Relaxed surfaces of GaPd3Li4 (R3m)

Miller indices refer to the conventional cell with roughly a = 4.3 Å, c = 20.8 Å. A slab's termination, or an adsorbate's site, needn't be the most stable one. Unless it was free, the lattice is the bulk crystal's, which may come from another functional.

A (0001) slab (2 Ga, 8 Li and 6 Pd atoms), relaxed in RPBE with the first 7 atoms held:
16
Lattice="4.3634 0 0 -2.1817 3.7788 0 0 0 27.4922" pbc="T T F"
Pd 0 2.519 11.581
Ga 0 0 12.337
Li 2.182 1.26 13.298
Li 0 2.519 14.194
Pd 0 0 14.933
Li 2.182 1.26 15.996
Pd 0 2.519 16.815
Li 0 0 7.082
Pd 2.182 1.26 8.136
Li 0 2.519 8.849
Pd 0 0 9.761
Li 2.182 1.26 10.618
Li 0 0 17.631
Pd 2.182 1.26 18.872
Ga 0 2.519 19.322
Li 0 0 20.415

A (0001) slab (2 Ga, 8 Li and 6 Pd atoms), relaxed in RPBE with the first 8 atoms held:
16
Lattice="4.3634 0 0 -2.1817 3.7788 0 0 0 27.4922" pbc="T T F"
Li 0 0 5.832
Pd 2.182 1.26 6.886
Li 0 2.519 7.599
Pd 0 0 8.511
Li 2.182 1.26 9.368
Pd 0 2.519 10.331
Ga 0 0 11.087
Li 2.182 1.26 12.048
Li 0 2.519 12.907
Pd 0 0 13.697
Li 2.182 1.26 14.828
Pd 0 2.519 15.482
Li 0 0 16.376
Pd 2.182 1.26 17.624
Ga 0 2.519 18.007
Li 0 0 19.145

A (0001) slab with H added as an adsorbate (6 Ga, 1 H, 24 Li and 18 Pd atoms), relaxed in RPBE with the first 24 atoms held:
49
Lattice="0 7.5577 0 -6.5451 3.7788 0 0 0 27.4922" pbc="T T F"
Li 0 0 5.827
Li -2.182 3.779 5.827
Li -4.363 7.558 5.827
Ga -4.363 2.519 6.92
Ga 0 2.519 6.92
Ga -2.182 6.298 6.92
Pd -2.182 1.26 7.37
Pd -4.363 5.038 7.37
Pd 0 5.038 7.37
Li 0 0 8.611
Li -2.182 3.779 8.611
Li -4.363 7.558 8.611
Pd -4.363 2.519 9.427
Pd 0 2.519 9.427
Pd -2.182 6.298 9.427
Li -2.182 1.26 10.246
Li -4.363 5.038 10.246
Li 0 5.038 10.246
Pd 0 0 11.309
Pd -2.182 3.779 11.309
Pd -4.363 7.558 11.309
Li -4.363 2.519 12.048
Li 0 2.519 12.048
Li -2.182 6.298 12.048
Li -2.178 1.264 12.936
Li -4.342 5.026 12.927
Li -0.002 5.033 12.936
Ga -4.354 7.554 13.913
Ga -6.537 11.33 13.913
Ga -2.16 3.766 13.951
Pd -4.357 2.52 14.688
Pd -6.513 6.28 14.698
Pd -2.18 6.292 14.688
Li -2.157 1.265 15.634
Li -4.344 5.027 15.645
Li -6.537 8.793 15.634
Pd -2.162 3.767 16.543
Pd -4.332 7.554 16.47
Pd -6.526 11.311 16.47
Li -2.133 6.304 17.408
Li -4.345 10.032 17.408
Li -6.437 6.236 17.524
Pd -6.538 8.82 18.108
Pd -2.181 8.81 18.108
Pd -4.214 4.952 18.186
Li -2.102 3.733 19.237
Li -6.435 3.863 19.174
Li -4.381 7.42 19.174
H -5.297 5.577 19.311

A (0001) slab with H added as an adsorbate (6 Ga, 1 H, 24 Li and 18 Pd atoms), relaxed in RPBE with the first 24 atoms held:
49
Lattice="0 7.5577 0 -6.5451 3.7788 0 0 0 27.4922" pbc="T T F"
Li 0 0 5.827
Li -2.182 3.779 5.827
Li -4.363 7.558 5.827
Ga -4.363 2.519 6.92
Ga 0 2.519 6.92
Ga -2.182 6.298 6.92
Pd -2.182 1.26 7.37
Pd -4.363 5.038 7.37
Pd 0 5.038 7.37
Li 0 0 8.611
Li -2.182 3.779 8.611
Li -4.363 7.558 8.611
Pd -4.363 2.519 9.427
Pd 0 2.519 9.427
Pd -2.182 6.298 9.427
Li -2.182 1.26 10.246
Li -4.363 5.038 10.246
Li 0 5.038 10.246
Pd 0 0 11.309
Pd -2.182 3.779 11.309
Pd -4.363 7.558 11.309
Li -4.363 2.519 12.048
Li 0 2.519 12.048
Li -2.182 6.298 12.048
Li -4.363 5.038 12.875
Li -2.182 1.26 12.953
Li 0 5.038 12.953
Ga -6.542 3.78 13.927
Ga -2.184 3.78 13.927
Ga -4.363 7.555 13.927
Pd -4.363 2.519 14.687
Pd 0 2.519 14.687
Pd -2.181 6.298 14.687
Li -4.363 5.038 15.536
Li -2.182 1.26 15.662
Li 0 5.038 15.662
Pd -6.528 3.789 16.494
Pd -2.198 3.789 16.494
Pd -4.363 7.538 16.494
Li -0.018 2.53 17.436
Li -2.164 6.308 17.436
Li -4.363 10.056 17.436
Pd -2.182 1.26 18.133
Pd -4.363 5.038 18.145
Pd 0 5.038 18.133
Li -6.377 3.876 19.24
Li -2.35 3.876 19.24
Li -4.363 7.364 19.24
H -4.363 5.038 19.806

A (0001) slab with S added as an adsorbate (6 Ga, 24 Li, 18 Pd and 1 S atoms), relaxed in RPBE with the first 24 atoms held:
49
Lattice="0 7.5577 0 -6.5451 3.7788 0 0 0 27.4922" pbc="T T F"
Li 0 0 5.827
Li -2.182 3.779 5.827
Li -4.363 7.558 5.827
Ga -4.363 2.519 6.92
Ga 0 2.519 6.92
Ga -2.182 6.298 6.92
Pd -2.182 1.26 7.37
Pd -4.363 5.038 7.37
Pd 0 5.038 7.37
Li 0 0 8.611
Li -2.182 3.779 8.611
Li -4.363 7.558 8.611
Pd -4.363 2.519 9.427
Pd 0 2.519 9.427
Pd -2.182 6.298 9.427
Li -2.182 1.26 10.246
Li -4.363 5.038 10.246
Li 0 5.038 10.246
Pd 0 0 11.309
Pd -2.182 3.779 11.309
Pd -4.363 7.558 11.309
Li -4.363 2.519 12.048
Li 0 2.519 12.048
Li -2.182 6.298 12.048
Li -2.184 1.261 12.941
Li -4.363 5.036 12.941
Li -6.543 8.818 12.941
Ga -0.018 0.01 13.928
Ga -2.164 3.789 13.928
Ga -4.363 7.537 13.928
Pd -4.363 2.519 14.593
Pd 0 2.519 14.727
Pd -2.182 6.298 14.727
Li -2.234 1.29 15.657
Li -4.363 4.978 15.657
Li -6.493 8.847 15.657
Pd -0.125 0.072 16.513
Pd -2.057 3.851 16.513
Pd -4.363 7.413 16.513
Li -4.363 2.519 17.115
Li 0 2.519 17.492
Li -2.182 6.298 17.492
Pd -2.296 1.326 18.187
Pd -4.363 4.906 18.187
Pd -6.431 8.883 18.187
Li -6.53 3.77 19.253
Li -2.196 3.77 19.253
Li -4.363 7.575 19.253
S -4.363 2.519 19.435
